Relaxed structures: P-3m1 La2O3(0001) on C2/m Sc2Si2O7(010)

7 cells of La2O3(0001) on 3 of Sc2Si2O7(010), with [1-100] along [100]; the film is strained by −0.2% and −4.3% in the plane and +3.0% along its normal. The learned potential PET-MAD placed the film on the substrate, for up to three pairs of terminations. DFT then relaxed up to 6 Å on each side of the interface, with the rest of the substrate held and the rest of the film rigid, and the same atoms of each slab alone.

The interface (42 La, 168 O, 30 Sc and 30 Si atoms), relaxed in r2SCAN+rVV10:
270
Lattice="-1.4331 6.3531 0 -14.043 0 0 0 0 51.84" pbc="T T F"
O -13.329 1.758 6.585
O -8.648 1.758 6.585
O -3.967 1.758 6.585
O -11.512 4.596 6.582
O -6.831 4.596 6.582
O -2.15 4.596 6.582
Sc -10.079 3.176 6.666
Sc -5.398 3.176 6.666
Sc -0.717 3.176 6.666
O -11.703 0 7.773
O -7.022 0 7.773
O -2.341 0 7.773
Si -12.485 1.4 7.911
Si -7.804 1.4 7.911
Si -3.123 1.4 7.911
Si -12.352 4.953 7.91
Si -7.671 4.953 7.91
Si -2.99 4.953 7.91
O -11.201 2.424 8.112
O -6.52 2.424 8.112
O -1.839 2.424 8.112
O -13.639 3.931 8.113
O -8.958 3.931 8.113
O -4.277 3.931 8.113
O -13.39 1.441 9.285
O -8.709 1.441 9.285
O -4.028 1.441 9.285
O -11.448 4.913 9.285
O -6.767 4.913 9.285
O -2.086 4.913 9.285
Sc -10.079 3.177 9.691
Sc -5.398 3.177 9.691
Sc -0.717 3.177 9.691
Sc -9.362 0.001 10.621
Sc -4.681 0.001 10.621
Sc 0 0.001 10.621
O -10.728 1.674 10.937
O -6.047 1.674 10.937
O -1.366 1.674 10.937
O -14.112 4.68 10.938
O -9.431 4.68 10.938
O -4.75 4.68 10.938
O -12.888 0.674 12.265
O -8.207 0.674 12.265
O -3.526 0.674 12.265
Si -11.669 1.752 12.265
Si -6.988 1.752 12.265
Si -2.307 1.752 12.265
O -12.419 3.177 12.265
O -7.738 3.177 12.265
O -3.057 3.177 12.265
Si -13.169 4.601 12.265
Si -8.488 4.601 12.265
Si -3.807 4.601 12.265
O -11.95 5.679 12.265
O -7.269 5.679 12.265
O -2.588 5.679 12.265
O -10.74 1.675 13.605
O -6.059 1.675 13.605
O -1.378 1.675 13.605
O -14.098 4.678 13.605
O -9.417 4.678 13.605
O -4.736 4.678 13.605
Sc -9.362 0 13.885
Sc -4.681 0 13.885
Sc 0 0 13.885
Sc -10.079 3.177 14.893
Sc -5.397 3.177 14.893
Sc -0.717 3.177 14.893
O -13.381 1.502 15.173
O -8.7 1.502 15.173
O -4.019 1.502 15.173
O -11.457 4.851 15.173
O -6.776 4.851 15.173
O -2.095 4.851 15.173
O -11.703 0 16.513
O -7.021 0 16.513
O -2.341 0 16.513
Si -12.452 1.424 16.513
Si -7.771 1.424 16.513
Si -3.09 1.424 16.513
O -11.234 2.503 16.513
O -6.553 2.503 16.513
O -1.872 2.503 16.513
O -13.604 3.85 16.513
O -8.923 3.85 16.513
O -4.242 3.85 16.513
Si -12.386 4.929 16.513
Si -7.705 4.929 16.513
Si -3.024 4.929 16.513
O -13.381 1.502 17.854
O -8.7 1.502 17.854
O -4.019 1.502 17.854
O -11.457 4.851 17.854
O -6.776 4.851 17.854
O -2.095 4.851 17.854
Sc -10.079 3.177 18.133
Sc -5.397 3.177 18.133
Sc -0.717 3.177 18.133
Sc -9.362 0 19.142
Sc -4.681 0 19.142
Sc 0 0 19.142
O -10.74 1.675 19.421
O -6.059 1.675 19.421
O -1.378 1.675 19.421
O -14.098 4.678 19.421
O -9.417 4.678 19.421
O -4.736 4.678 19.421
O -12.888 0.674 20.761
O -8.207 0.674 20.761
O -3.526 0.674 20.761
Si -11.669 1.752 20.761
Si -6.988 1.752 20.761
Si -2.307 1.752 20.761
O -12.419 3.177 20.761
O -7.738 3.177 20.761
O -3.057 3.177 20.761
Si -13.169 4.601 20.761
Si -8.488 4.601 20.761
Si -3.807 4.601 20.761
O -11.95 5.679 20.761
O -7.269 5.679 20.761
O -2.588 5.679 20.761
O -1.391 1.647 22.095
O -10.709 1.678 22.081
O -6.056 1.678 22.102
O -14.117 4.669 22.087
O -9.405 4.706 22.099
O -4.758 4.666 22.093
Sc -9.361 0.008 22.383
Sc -1.434 6.344 22.383
Sc -6.111 6.35 22.394
Sc -10.023 3.184 23.335
Sc -0.807 3.165 23.349
Sc -5.386 3.167 23.41
O -11.464 4.872 23.637
O -2.137 4.875 23.647
O -13.463 1.444 23.731
O -8.684 1.427 23.77
O -4.07 1.432 23.767
O -6.771 4.923 23.761
O -11.199 2.462 24.804
O -13.67 3.848 24.847
Si -12.459 4.915 24.925
Si -12.449 1.436 25.006
O -1.906 2.441 24.989
O -6.528 2.499 25.014
O -8.932 3.887 24.972
O -4.22 3.873 24.962
Si -2.988 4.943 25.04
Si -3.146 1.381 25.122
Si -7.781 1.46 25.126
Si -7.68 4.927 25.112
O -13.16 6.352 25.052
O -3.796 6.327 25.201
O -6.999 0.025 25.347
O -11.648 4.68 26.306
O -1.978 4.784 26.3
O -13.095 1.772 26.449
O -8.596 1.648 26.535
O -4.028 1.575 26.49
Sc -14.706 3.112 26.502
Sc -10.255 3.169 26.468
O -6.825 4.796 26.503
Sc -5.324 3.264 26.602
O -9.617 4.612 27.865
La -6.638 0.114 27.971
O -3.882 3.968 28.045
O -13.927 4.373 28.039
O -1.046 1.581 28.065
O -10.743 1.92 28.134
O -6.369 2.546 28.235
La -11.748 5.835 28.38
La -1.906 5.543 28.557
La -3.18 1.785 28.878
La -12.909 2.434 28.968
La -8.641 2.825 28.98
O -4.772 0.183 29.234
La -5.437 4.438 29.603
O -8.581 0.597 29.776
O -12.82 0.439 30.273
O -11.631 4.083 30.354
O -7.787 4.45 30.425
O -3.588 5.974 30.413
O -1.243 3.257 30.676
O -4.664 2.536 30.827
La -9.731 5.558 31.788
La -13.581 4.777 31.884
La -4.477 0.381 32.007
La -0.712 1.159 31.98
La -10.994 2.026 32.069
La -3.142 3.905 32.114
La -7.016 2.947 32.191
O -6.682 0.719 32.646
O -11.834 6.255 32.604
O -13.041 2.618 32.707
O -9.266 3.402 32.666
O -5.455 4.532 32.671
O -2.807 1.683 32.821
O -1.552 5.426 32.806
O -4.476 0.262 34.532
O -0.668 1.169 34.532
O -10.904 2.077 34.532
O -7.096 2.985 34.532
O -3.288 3.892 34.532
O -13.524 4.8 34.532
O -9.716 5.707 34.532
La -6.621 0.819 35.226
La -2.814 1.726 35.226
La -13.049 2.634 35.226
La -9.242 3.541 35.226
La -5.434 4.449 35.226
La -1.626 5.356 35.226
La -11.862 6.264 35.226
O -12.568 0.546 36.772
O -8.76 1.454 36.772
O -4.953 2.361 36.772
O -1.145 3.269 36.772
O -11.38 4.177 36.772
O -7.573 5.084 36.772
O -3.765 5.992 36.772
La -4.472 0.274 38.32
La -0.664 1.182 38.32
La -10.9 2.089 38.32
La -7.092 2.997 38.32
La -3.285 3.905 38.32
La -13.52 4.812 38.32
La -9.713 5.72 38.32
O -6.618 0.83 39.012
O -2.81 1.738 39.012
O -13.046 2.645 39.012
O -9.238 3.553 39.012
O -5.431 4.461 39.012
O -1.623 5.368 39.012
O -11.859 6.276 39.012
O -4.473 0.289 40.778
O -0.666 1.197 40.778
O -10.901 2.104 40.778
O -7.093 3.012 40.778
O -3.286 3.92 40.778
O -13.521 4.827 40.778
O -9.714 5.735 40.778
La -6.621 0.846 41.487
La -2.813 1.753 41.487
La -13.049 2.661 41.487
La -9.241 3.568 41.487
La -5.434 4.476 41.487
La -1.626 5.383 41.487
La -11.861 6.291 41.487
O -12.561 0.605 43.026
O -8.753 1.512 43.026
O -4.946 2.42 43.026
O -1.138 3.327 43.026
O -11.374 4.235 43.026
O -7.566 5.143 43.026
O -3.759 6.05 43.026
La -4.463 0.392 44.601
La -0.655 1.3 44.601
La -10.891 2.208 44.601
La -7.083 3.115 44.601
La -3.276 4.023 44.601
La -13.511 4.93 44.601
La -9.704 5.838 44.601
O -10.415 0.043 45.282
O -6.608 0.95 45.282
O -2.8 1.858 45.282
O -13.036 2.765 45.282
O -9.228 3.673 45.282
O -5.421 4.58 45.282
O -1.613 5.488 45.282

The strained slab of P-3m1 La2O3(0001) alone (42 La and 63 O atoms), relaxed in r2SCAN+rVV10:
105
Lattice="-1.4331 6.3531 0 -14.043 0 0 0 0 30.24" pbc="T T F"
O -4.488 0.16 6.634
O -0.68 1.067 6.637
O -10.915 1.973 6.629
O -7.108 2.882 6.64
O -3.3 3.79 6.632
O -13.536 4.697 6.634
O -9.728 5.604 6.634
La -6.634 0.719 7.301
La -2.826 1.629 7.301
La -13.06 2.536 7.301
La -9.256 3.442 7.301
La -5.444 4.352 7.301
La -1.638 5.258 7.3
La -11.874 6.166 7.3
O -12.569 0.499 8.857
O -8.769 1.405 8.857
O -4.952 2.317 8.859
O -1.15 3.223 8.858
O -11.384 4.126 8.854
O -7.577 5.042 8.861
O -3.772 5.944 8.857
La -4.476 0.247 10.396
La -0.668 1.155 10.397
La -10.903 2.061 10.397
La -7.096 2.972 10.396
La -3.289 3.877 10.397
La -13.525 4.785 10.396
La -9.716 5.693 10.397
O -6.621 0.808 11.095
O -2.812 1.714 11.095
O -13.049 2.622 11.094
O -9.241 3.53 11.094
O -5.434 4.438 11.095
O -1.626 5.346 11.094
O -11.861 6.251 11.095
O -4.475 0.265 12.883
O -0.668 1.173 12.883
O -10.903 2.081 12.883
O -7.096 2.988 12.883
O -3.288 3.896 12.883
O -13.524 4.803 12.883
O -9.716 5.711 12.883
La -6.621 0.822 13.577
La -2.813 1.73 13.577
La -13.049 2.637 13.577
La -9.241 3.545 13.577
La -5.434 4.453 13.577
La -1.626 5.36 13.577
La -11.861 6.268 13.577
O -12.568 0.55 15.122
O -8.76 1.458 15.122
O -4.952 2.365 15.122
O -1.145 3.273 15.122
O -11.38 4.18 15.122
O -7.573 5.088 15.122
O -3.765 5.996 15.122
La -4.472 0.278 16.67
La -0.664 1.185 16.67
La -10.9 2.093 16.67
La -7.092 3.001 16.67
La -3.284 3.908 16.67
La -13.52 4.816 16.67
La -9.712 5.723 16.67
O -6.618 0.834 17.362
O -2.81 1.741 17.362
O -13.046 2.649 17.362
O -9.238 3.557 17.362
O -5.43 4.464 17.362
O -1.623 5.372 17.362
O -11.858 6.279 17.362
O -4.473 0.293 19.129
O -0.665 1.201 19.129
O -10.901 2.108 19.129
O -7.093 3.016 19.129
O -3.286 3.923 19.129
O -13.521 4.831 19.129
O -9.713 5.739 19.129
La -6.62 0.849 19.838
La -2.813 1.757 19.838
La -13.048 2.664 19.838
La -9.241 3.572 19.838
La -5.433 4.479 19.838
La -1.626 5.387 19.838
La -11.861 6.295 19.838
O -12.561 0.608 21.377
O -8.753 1.516 21.377
O -4.946 2.423 21.377
O -1.138 3.331 21.377
O -11.373 4.239 21.377
O -7.566 5.146 21.377
O -3.758 6.054 21.377
La -4.463 0.396 22.952
La -0.655 1.304 22.952
La -10.89 2.211 22.952
La -7.083 3.119 22.952
La -3.275 4.027 22.952
La -13.511 4.934 22.952
La -9.703 5.842 22.952
O -10.415 0.046 23.633
O -6.608 0.954 23.633
O -2.8 1.861 23.633
O -13.036 2.769 23.633
O -9.228 3.676 23.633
O -5.42 4.584 23.633
O -1.613 5.492 23.633
